Relaxed structures: Fm-3m SrS(100) on Fm-3m CaO(100)

5 cells of SrS(100) on 8 of CaO(100), with [031] along [001]; the film is strained by +0.6% and +0.6% in the plane and +0.0% along its normal. The learned potential PET-MAD placed the film on the substrate, for up to three pairs of terminations. DFT then relaxed up to 6 Å on each side of the interface, with the rest of the substrate held and the rest of the film rigid, and the same atoms of each slab alone.

The interface (64 Ca, 64 O, 30 S and 30 Sr atoms), relaxed in r2SCAN+rVV10:
188
Lattice="6.7783 6.7783 0 -6.7783 6.7783 0 0 0 48" pbc="T T F"
Ca -1.694 5.081 6.631
Ca 1.696 5.081 6.631
Ca -5.083 8.47 6.631
Ca -1.694 8.47 6.631
Ca 1.696 8.47 6.631
Ca 5.085 8.47 6.631
Ca -1.694 11.859 6.631
Ca 1.696 11.859 6.631
O -0.001 3.386 6.662
O -3.39 6.775 6.662
O -0.001 6.775 6.662
O 3.389 6.775 6.662
O -3.39 10.165 6.662
O -0.001 10.165 6.662
O 3.389 10.165 6.662
O -0.001 13.554 6.662
O -1.695 1.694 9.006
O 1.694 1.694 9.006
Ca -3.388 3.388 8.997
Ca 0.001 3.388 8.997
O -5.085 5.084 9.006
O -1.695 5.084 9.006
O 1.694 5.084 9.006
O 5.083 5.084 9.006
Ca -6.778 6.777 8.997
Ca -3.389 6.777 8.997
Ca 0.001 6.777 8.997
Ca 3.39 6.777 8.997
O -1.695 8.473 9.006
O 1.694 8.473 9.006
Ca -3.388 10.166 8.997
Ca 0.001 10.166 8.997
O 0 0 11.388
Ca -1.695 1.695 11.388
Ca 1.695 1.695 11.388
O -3.389 3.389 11.388
O 0 3.389 11.388
O 3.389 3.389 11.388
Ca -5.084 5.084 11.388
Ca -1.695 5.084 11.388
Ca 1.695 5.084 11.388
Ca 5.084 5.084 11.388
O -3.389 6.778 11.388
O 0 6.778 11.388
O 3.389 6.778 11.388
Ca -1.695 8.473 11.388
Ca 1.695 8.473 11.388
O 0 10.168 11.388
Ca 0 0 13.785
O -1.695 1.695 13.785
O 1.695 1.695 13.785
Ca -3.389 3.389 13.785
Ca 0 3.389 13.785
Ca 3.389 3.389 13.785
O -5.084 5.084 13.785
O -1.695 5.084 13.785
O 1.695 5.084 13.785
O 5.084 5.084 13.785
Ca -3.389 6.778 13.785
Ca 0 6.778 13.785
Ca 3.389 6.778 13.785
O -1.695 8.473 13.785
O 1.695 8.473 13.785
Ca 0 10.168 13.785
O 0 0 16.181
Ca -1.695 1.695 16.181
Ca 1.695 1.695 16.181
O -3.389 3.389 16.181
O 0 3.389 16.181
O 3.389 3.389 16.181
Ca -5.084 5.084 16.181
Ca -1.695 5.084 16.181
Ca 1.695 5.084 16.181
Ca 5.084 5.084 16.181
O -3.389 6.778 16.181
O 0 6.778 16.181
O 3.389 6.778 16.181
Ca -1.695 8.473 16.181
Ca 1.695 8.473 16.181
O 0 10.168 16.181
Ca 0 0 18.578
O -1.695 1.695 18.578
O 1.695 1.695 18.578
Ca -3.389 3.389 18.578
Ca 0 3.389 18.578
Ca 3.389 3.389 18.578
O -5.084 5.084 18.578
O -1.695 5.084 18.578
O 1.695 5.084 18.578
O 5.084 5.084 18.578
Ca -3.389 6.778 18.578
Ca 0 6.778 18.578
Ca 3.389 6.778 18.578
O -1.695 8.473 18.578
O 1.695 8.473 18.578
Ca 0 10.168 18.578
Ca -1.67 1.673 20.905
O 0.017 3.421 20.915
Ca -1.718 5.106 20.902
O 3.374 10.136 20.917
Ca 1.712 1.722 20.97
Ca 1.719 5.111 20.973
O -6.754 6.754 20.986
O -3.413 6.802 20.985
O -0.035 6.798 20.984
O 3.425 6.761 20.986
Ca 1.671 8.448 20.974
Ca -1.72 8.489 21.027
O -0.03 10.142 21.036
O -3.36 10.195 21.035
Ca -1.669 11.848 21.029
Ca 1.678 11.834 20.971
O -1.779 5.056 23.149
O -1.605 1.724 23.154
Ca -0.047 3.464 23.186
Ca 3.441 10.095 23.189
O 1.642 1.806 23.294
O 1.673 5.172 23.304
Ca -3.463 6.706 23.344
Ca -6.7 6.852 23.35
O 1.714 8.389 23.305
O 1.751 11.75 23.3
Ca -0.076 6.715 23.35
Ca 3.462 6.845 23.355
Ca 3.306 3.462 23.502
Ca 0.081 10.096 23.504
O -1.808 8.412 23.616
O -1.585 11.926 23.622
S -5.104 6.782 26.324
Sr -2.268 8.178 26.273
Sr -1.154 12.161 26.271
S 3.008 4.007 26.414
S -0.964 5.426 26.358
Sr 1.679 6.779 26.445
S 4.316 8.135 26.357
S 0.347 9.551 26.416
Sr 0.352 2.635 26.48
Sr -3.784 4.149 26.477
Sr -5.103 6.78 29.346
S 0.314 2.705 29.382
S -3.741 4.077 29.381
Sr 3.052 4.051 29.375
Sr -1.028 5.441 29.362
S 1.676 6.779 29.38
S -2.383 8.128 29.353
Sr 4.379 8.119 29.361
Sr 0.301 9.509 29.376
S -1.043 12.21 29.354
Sr 0.32 2.713 32.372
Sr -3.747 4.068 32.372
S 3.031 4.068 32.372
S -1.036 5.424 32.372
S -5.103 6.78 32.372
Sr 1.675 6.78 32.372
Sr -2.392 8.135 32.372
S 4.387 8.135 32.372
S 0.32 9.491 32.372
Sr -1.036 12.202 32.372
S 0.32 2.713 35.385
S -3.747 4.068 35.385
Sr 3.031 4.068 35.385
Sr -1.036 5.424 35.385
Sr -5.103 6.78 35.385
S 1.675 6.78 35.385
S -2.392 8.135 35.385
Sr 4.387 8.135 35.385
Sr 0.32 9.491 35.385
S -1.036 12.202 35.385
Sr 0.324 2.716 38.4
Sr -3.743 4.072 38.4
S 3.034 4.072 38.385
S -1.033 5.428 38.385
S -5.1 6.783 38.385
Sr 1.68 6.783 38.4
Sr -2.387 8.139 38.4
S 4.389 8.139 38.385
S 0.322 9.495 38.385
Sr -1.031 12.206 38.4
Sr 3.034 4.069 41.333
Sr -1.033 5.425 41.333
Sr -5.1 6.781 41.333
Sr 4.39 8.137 41.333
Sr 0.323 9.492 41.333
S 0.323 2.715 41.379
S -3.744 4.07 41.379
S 1.679 6.782 41.379
S -2.388 8.137 41.379
S -1.033 12.204 41.379

The strained slab of Fm-3m SrS(100) alone (30 S and 30 Sr atoms), relaxed in r2SCAN+rVV10:
60
Lattice="6.7783 6.7783 0 -6.7783 6.7783 0 0 0 28.8" pbc="T T F"
Sr 0.321 2.708 6.945
Sr -3.745 4.068 6.945
S 3.033 4.067 6.899
S -1.035 5.422 6.896
S -5.102 6.777 6.899
Sr 1.677 6.777 6.943
Sr -2.386 8.132 6.945
S 4.389 8.133 6.895
S 0.322 9.49 6.9
Sr -1.039 12.2 6.945
S 0.319 2.71 9.897
S -3.749 4.069 9.897
Sr 3.03 4.066 9.881
Sr -1.035 5.421 9.877
Sr -5.103 6.778 9.879
S 1.674 6.779 9.896
S -2.392 8.136 9.896
Sr 4.385 8.134 9.878
Sr 0.319 9.49 9.88
S -1.039 12.201 9.895
Sr 0.319 2.71 12.898
Sr -3.748 4.066 12.898
S 3.03 4.066 12.898
S -1.037 5.421 12.898
S -5.104 6.777 12.898
Sr 1.674 6.777 12.898
Sr -2.393 8.133 12.898
S 4.386 8.133 12.898
S 0.319 9.488 12.898
Sr -1.037 12.2 12.898
S 0.319 2.71 15.911
S -3.748 4.066 15.911
Sr 3.03 4.066 15.911
Sr -1.037 5.421 15.911
Sr -5.104 6.777 15.911
S 1.674 6.777 15.911
S -2.393 8.133 15.911
Sr 4.386 8.133 15.911
Sr 0.319 9.488 15.911
S -1.037 12.2 15.911
Sr 0.324 2.713 18.926
Sr -3.744 4.069 18.926
S 3.033 4.069 18.911
S -1.034 5.425 18.911
S -5.101 6.781 18.911
Sr 1.679 6.78 18.926
Sr -2.388 8.136 18.926
S 4.388 8.136 18.911
S 0.322 9.492 18.911
Sr -1.032 12.203 18.926
S 0.322 2.712 21.905
S -3.745 4.068 21.905
Sr 3.033 4.067 21.859
Sr -1.034 5.423 21.859
Sr -5.101 6.778 21.859
S 1.678 6.779 21.905
S -2.389 8.135 21.905
Sr 4.389 8.134 21.859
Sr 0.322 9.49 21.859
S -1.034 12.202 21.905
